Relaxed point defects in Zn2SnO4 (Imma)

Each is one defect in a periodic cell, named by the atoms that it adds and removes. Nearby atoms may have rearranged, and its site needn't be the most stable one. Unless it was free, the lattice is the bulk crystal's, which may come from another functional.

One interstitial O atom (O49Sn12Zn24, charge +2), loosely relaxed in r2SCAN:
85
Lattice="5.9956 0 -8.6742 5.9956 0 8.6742 2.9978 -9.3523 4.3371" pbc="T T T"
Zn 6.01 -1.51 -5.543
Sn 8.993 -6.209 -4.329
O 7.585 -4.656 -4.344
Sn 8.983 -3.095 -4.331
O 4.408 -1.548 -4.309
O 7.59 -1.525 -4.308
Zn 6.003 -4.684 -3.114
O 9.001 -9.208 -2.294
O 8.998 -6.327 -2.286
O 8.99 -2.988 -2.289
O 3.028 -0.08 -2.28
O 8.968 -0.071 -2.267
Zn 7.482 -7.774 -2.186
Zn 10.495 -1.529 -2.159
Zn 4.468 -1.573 -2.133
Zn 7.517 -1.589 -2.13
O 5.993 -6.336 -2.022
O 5.962 -3.024 -2.044
O 5.994 -0.231 -2
Zn 8.999 -4.657 -1.208
Sn 5.989 -9.35 0.008
Sn 12 -9.331 0.027
O 7.396 -7.812 -0.033
O 10.595 -7.795 -0.034
Sn 6.032 -6.215 0.022
Sn 11.96 -6.201 0.013
O 7.367 -4.611 -0.027
O 10.628 -4.596 -0.033
Sn 5.964 -3.095 -0.002
O 7.386 -1.558 0.02
O 1.412 -1.519 -0.014
O 4.587 -1.546 0.022
O 10.607 -1.527 -0.015
Sn 5.997 -0.001 0.045
O 4.602 -4.671 0.057
Zn 8.997 -8.192 0.998
Zn 2.99 -1.533 1.237
Zn 9.008 -1.51 1.195
O 8.999 -5.646 1.671
O 12.008 -3.159 2.037
O 6.077 -6.078 2.065
O 11.918 -6.062 2.059
O 5.98 -3.172 2.064
Zn 1.519 -4.657 2.166
Zn 4.482 -4.666 2.179
Zn 7.417 -4.504 2.187
Zn 10.574 -4.494 2.179
O 2.997 -6.106 2.304
O 2.993 -3.196 2.307
O 9 -3.149 2.322
O 9.001 -6.803 2.47
Zn 6.028 -7.757 3.148
Zn 11.954 -7.748 3.144
Zn 5.982 -1.524 3.175
Sn 3 -9.313 4.331
O 4.404 -7.761 4.345
O 13.581 -7.761 4.346
O 7.622 -4.695 4.297
O 10.367 -4.705 4.295
O 4.396 -4.649 4.332
O 7.591 -7.799 4.44
O 10.393 -7.792 4.441
Sn 9.003 -3.101 4.37
O 7.599 -1.557 4.372
O 4.388 -1.534 4.375
Sn 8.988 -6.236 4.507
Zn 5.98 -4.657 5.561
O 9.002 -9.23 6.43
O 9.001 -3.012 6.403
Zn 4.515 -7.769 6.489
O 8.986 -6.329 6.507
Zn 7.493 -1.512 6.507
O 11.998 -9.235 6.646
Zn 7.488 -7.8 6.574
Zn 10.498 -7.803 6.572
O 5.997 -6.314 6.645
O 6.02 -2.978 6.606
O 5.997 -0.08 6.631
O 5.99 -9.225 6.653
Zn 8.992 -4.643 7.545
Sn 6.027 -3.07 8.644
O 7.376 -7.754 8.702
O 10.617 -7.771 8.702
O 7.385 -4.651 8.719
Zn 8.994 -7.765 9.904

One interstitial O atom (O49Sn12Zn24, charge +1, atomic moments summing to 0.9 μB), loosely relaxed in r2SCAN:
85
Lattice="5.9956 0 -8.6742 5.9956 0 8.6742 2.9978 -9.3523 4.3371" pbc="T T T"
O 5.993 -0.558 -6.754
Zn 5.997 -2.006 -5.304
O 7.587 -4.678 -4.351
O 4.395 -1.579 -4.293
O 7.6 -1.596 -4.295
Zn 5.978 -4.634 -3.116
O 8.988 -6.292 -2.321
O 9.001 -3.019 -2.305
O 2.992 -0.09 -2.305
O 9.002 -0.112 -2.315
Zn 7.391 -7.61 -2.194
Zn 4.478 -1.55 -2.141
Zn 7.506 -1.554 -2.147
O 5.952 -6.277 -2.026
O 5.995 -2.99 -2.03
O 5.997 -0.093 -2.042
O 8.984 -8.831 -1.603
Zn 8.993 -4.649 -1.206
O 1.403 -1.565 -0.071
O 10.595 -1.563 -0.074
Sn 6.029 -9.332 -0.007
Sn 11.962 -9.346 -0.017
O 7.364 -7.727 0.024
O 10.618 -7.748 0.018
Sn 5.964 -6.2 0.032
O 7.389 -4.663 0.015
O 10.604 -4.686 -0.012
O 4.581 -4.648 0.022
Sn 6 -3.098 0.011
O 4.592 -1.541 0.001
O 7.404 -1.54 0
Zn 8.987 -7.787 1.213
Zn 2.981 -1.547 1.208
Zn 9.022 -1.531 1.21
O 11.988 -3.348 2.004
O 5.995 -3.209 2.046
O 12.013 -6.164 2.052
O 5.968 -6.117 2.068
Zn 10.464 -4.719 2.136
Zn 7.492 -4.661 2.164
Zn 4.491 -4.649 2.165
O 3.001 -6.162 2.291
O 8.984 -6.126 2.301
O 2.98 -3.214 2.294
O 9.006 -3.198 2.283
Zn 6.015 -7.789 3.116
Zn 11.978 -7.82 3.105
Zn 6.001 -1.546 3.116
Sn 8.997 -9.336 4.33
Sn 2.99 -6.232 4.316
Sn 9.001 -6.228 4.339
O 4.403 -4.694 4.314
O 7.595 -4.673 4.311
O 10.395 -4.658 4.317
Sn 3.018 -3.133 4.335
Sn 8.976 -3.115 4.322
O 4.38 -1.549 4.312
O 7.613 -1.53 4.318
O 4.373 -7.836 4.395
O 7.59 -7.783 4.353
O 10.405 -7.786 4.354
O 13.612 -7.843 4.392
Zn 6.01 -4.654 5.524
O 8.995 -9.242 6.371
O 8.996 -6.332 6.372
O 8.99 -3.017 6.362
Zn 7.508 -7.8 6.503
Zn 10.473 -7.794 6.516
Zn 4.59 -7.62 6.478
Zn 4.494 -1.585 6.451
Zn 7.509 -1.583 6.455
O 5.998 -0.108 6.515
O 5.913 -9.216 6.619
O 12.071 -9.201 6.626
O 6.036 -6.294 6.634
O 5.999 -3.011 6.606
Zn 9 -4.669 7.441
Sn 6.001 -0.017 8.506
O 7.397 -7.804 8.625
O 10.599 -7.785 8.635
Sn 5.999 -3.127 8.646
Sn 6.03 -6.229 8.693
O 7.414 -4.674 8.672
Zn 9 -7.78 9.814
Zn 7.517 -4.71 10.824

One interstitial O atom (O105Sn26Zn52), relaxed in r2SCAN:
183
Lattice="-8.9934 9.3523 -4.3371 2.9978 3.1174 13.0112 5.9956 12.4697 0" pbc="T T T"
Zn -6.01 7.804 -3.115
Zn -5.99 14.025 -3.119
O -3.033 9.415 -2.324
O -2.965 12.339 -2.303
O -2.984 15.68 -2.3
O -3.01 18.606 -2.298
Zn -7.497 10.907 -2.169
Zn -4.508 10.917 -2.191
Zn -4.494 17.137 -2.166
Zn -4.482 4.714 -2.148
Zn -1.52 17.188 -2.144
O -6 9.463 -2.038
O -5.993 12.365 -2.044
O -0.001 15.822 -2.007
O 0.001 18.636 -2.026
O -0.004 13.037 -1.86
Zn -2.998 7.773 -1.215
Zn -2.95 14.008 -1.219
Zn 2.951 14.011 -1.215
Zn -2.996 20.27 -1.215
Sn -0.009 3.109 0.004
O -1.404 4.671 0.001
O 1.396 4.667 0
Sn -0.001 6.227 0.007
O -4.587 7.8 0.014
O -1.408 7.786 0.027
O 1.408 7.785 0.028
Sn 0.001 9.341 0.008
Sn -5.99 9.357 0.001
O -7.385 10.915 -0.01
O -4.58 10.911 -0.021
O -1.376 10.945 -0.046
O 1.378 10.945 -0.045
O 4.581 10.906 -0.013
Sn -5.982 12.471 -0.007
Sn 5.98 12.47 0.004
O -4.577 14.023 -0.001
O 4.578 14.023 0.009
Sn 0.002 15.612 0.032
O -4.588 17.141 -0.012
O -1.401 17.165 0.018
O 1.408 17.164 0.017
Sn 0.005 18.715 0.009
O -1.394 20.268 0.006
Sn 0.001 12.5 0.117
O -1.414 14.071 0.105
O 1.417 14.07 0.107
Zn -2.992 4.676 1.237
Zn -2.998 10.924 1.22
Zn 2.996 10.92 1.222
Zn -2.999 17.139 1.236
O 0.001 3.007 2.042
O 0.002 6.339 2.045
O -5.983 9.252 2.037
O 0.003 9.261 2.038
O -5.979 12.569 2.031
O 5.987 12.572 2.041
O 0.009 18.816 2.048
O 0.003 12.576 2.124
O 0.004 15.508 2.076
Zn -4.488 7.801 2.165
Zn -1.501 7.793 2.172
Zn 1.506 7.788 2.173
Zn -4.487 14.021 2.163
Zn 4.494 14.028 2.174
Zn -1.496 14.063 2.213
Zn 1.504 14.064 2.218
Zn -1.489 20.243 2.159
O -2.996 6.344 2.305
O 3.006 6.335 2.297
O -2.989 9.259 2.291
O 2.995 9.253 2.293
O -2.986 12.574 2.306
O 2.992 12.573 2.308
O -3.012 15.487 2.318
O 3.016 15.494 2.324
O -2.997 18.796 2.304
Zn 0.015 4.668 3.116
Zn -5.992 10.913 3.115
Zn 0.004 17.162 3.14
Zn 0.002 10.893 3.163
O -1.585 4.685 4.348
O 1.61 4.672 4.342
Sn -2.992 6.24 4.34
Sn 3.01 6.227 4.335
O -1.597 7.802 4.324
O 1.607 7.788 4.321
Sn 3.007 9.346 4.335
Sn -3.007 9.353 4.332
O -4.401 10.91 4.346
O -1.607 10.905 4.348
O 4.402 10.904 4.343
Sn -3.002 12.469 4.345
Sn 3.004 12.465 4.346
O -4.406 14.02 4.334
O -1.606 14.031 4.346
O 1.609 14.032 4.35
O 4.405 14.023 4.336
Sn -2.997 18.693 4.341
O -1.579 20.24 4.322
O 1.599 20.264 4.327
O 1.607 10.9 4.353
Sn -3.014 15.583 4.354
Sn 3.016 15.589 4.359
O -1.603 17.137 4.357
O 1.609 17.15 4.355
Zn 0.006 7.788 5.545
Zn 0.001 14.028 5.567
Zn 6.006 14.022 5.559
Zn 0.005 20.265 5.562
O 3.006 6.123 6.373
O 3.002 9.446 6.373
O -3.007 9.456 6.371
O 3.001 12.347 6.376
O -3.01 12.36 6.381
O -3.01 15.685 6.388
O 3.009 15.7 6.388
O -3.003 18.587 6.381
O 3.004 18.61 6.378
Zn 1.514 4.662 6.509
Zn -4.505 10.91 6.507
Zn -1.505 10.892 6.488
Zn 1.497 10.899 6.503
Zn 4.504 10.902 6.506
Zn -1.504 17.135 6.512
Zn 1.494 17.151 6.489
Zn 4.521 17.159 6.483
O 0.026 6.135 6.626
O -0.002 9.441 6.628
O -0.028 12.334 6.595
O 6.03 12.335 6.599
O -6.005 12.36 6.641
O -0.003 15.697 6.632
O 6.009 15.693 6.627
O -0.013 18.606 6.631
O -0.002 21.927 6.636
Zn 3.003 7.787 7.445
Zn 2.994 20.277 7.45
Zn -3.01 14.02 7.462
Zn 3 14.021 7.458
Sn -0.041 12.446 8.634
Sn 6.037 12.447 8.636
O 1.339 13.962 8.568
O 4.658 13.962 8.571
O 1.393 17.173 8.628
O 4.607 17.171 8.625
O 1.395 4.652 8.67
Sn 0.027 6.231 8.666
O -1.398 7.779 8.68
O 1.41 7.791 8.687
O 4.587 7.791 8.691
Sn -0.005 9.339 8.665
O -4.61 10.913 8.669
O -1.422 10.886 8.653
O 1.384 10.895 8.653
O 4.609 10.899 8.66
O -4.606 14.021 8.687
O -1.415 14.026 8.681
O 7.411 14.027 8.684
Sn 0.03 15.569 8.672
Sn 5.968 15.568 8.668
O -1.39 17.127 8.672
Sn -0.02 18.707 8.669
O -1.41 20.264 8.688
O 1.395 20.262 8.684
Sn -0.007 21.821 8.672
Zn 3.001 17.487 9.708
Zn 2.989 4.661 9.899
Zn 2.992 10.845 9.867
O 2.999 14.979 10.289
O -0.013 6.323 10.71
O 0.007 9.24 10.708
O 6.031 12.535 10.69
O 5.962 15.46 10.708
Zn 1.442 13.878 10.844
Zn 4.557 13.882 10.842
Zn 7.496 14.036 10.832
Zn 1.492 7.769 10.854
Zn 4.49 7.782 10.85
O 2.99 6.323 10.977
O 2.991 9.216 10.983
O 2.999 12.441 11.002
Zn 5.988 10.889 11.792
